Relaxed structures: ScCdInC2

Superlattices of ScCdInC2 and ScHgInC2 were built with (001) interfaces. Each has n planes of Cd and then n of Hg, and n was varied. Indices refer to the conventional cell of the ordered crystal (P-4m2). Each stands free: its atoms and lattice relaxed, so the two kinds of layer share one in-plane lattice. The two pure crystals are given unstrained, in the same structure.

ScCdInC2 (P-4m2), relaxed in PBE (VASP):
{"group": "P-4m2", "cell": {"a": 3.922, "c": 5.637}, "sites": [["C", "2g", 0, 0.5, 0.2364], ["Cd", "1d", 0, 0, 0.5], ["In", "1c", 0.5, 0.5, 0.5], ["Sc", "1a", 0, 0, 0]]}

Sc2CdHgIn2C4 (P-4m2), 2 + 2 superlattice, unstable to distortion according to a learned potential, relaxed in PBE (VASP):
{"group": "P-4m2", "cell": {"a": 3.941, "c": 22.576}, "sites": [["C", "2g", 0, 0.5, 0.0572], ["C", "2g", 0, 0.5, 0.3097], ["C", "2g", 0, 0.5, 0.5589], ["C", "2g", 0, 0.5, 0.8067], ["Cd", "2e", 0, 0, 0.3753], ["Hg", "2e", 0, 0, 0.1255], ["In", "2f", 0.5, 0.5, 0.125], ["In", "2f", 0.5, 0.5, 0.3754], ["Sc", "1a", 0, 0, 0], ["Sc", "1d", 0, 0, 0.5], ["Sc", "2e", 0, 0, 0.2507]]}

ScHgInC2 (P-4m2), unstable to distortion according to a learned potential, relaxed in PBE (VASP):
{"group": "P-4m2", "cell": {"a": 3.961, "c": 5.649}, "sites": [["C", "2g", 0, 0.5, 0.2286], ["Hg", "1d", 0, 0, 0.5], ["In", "1c", 0.5, 0.5, 0.5], ["Sc", "1a", 0, 0, 0]]}
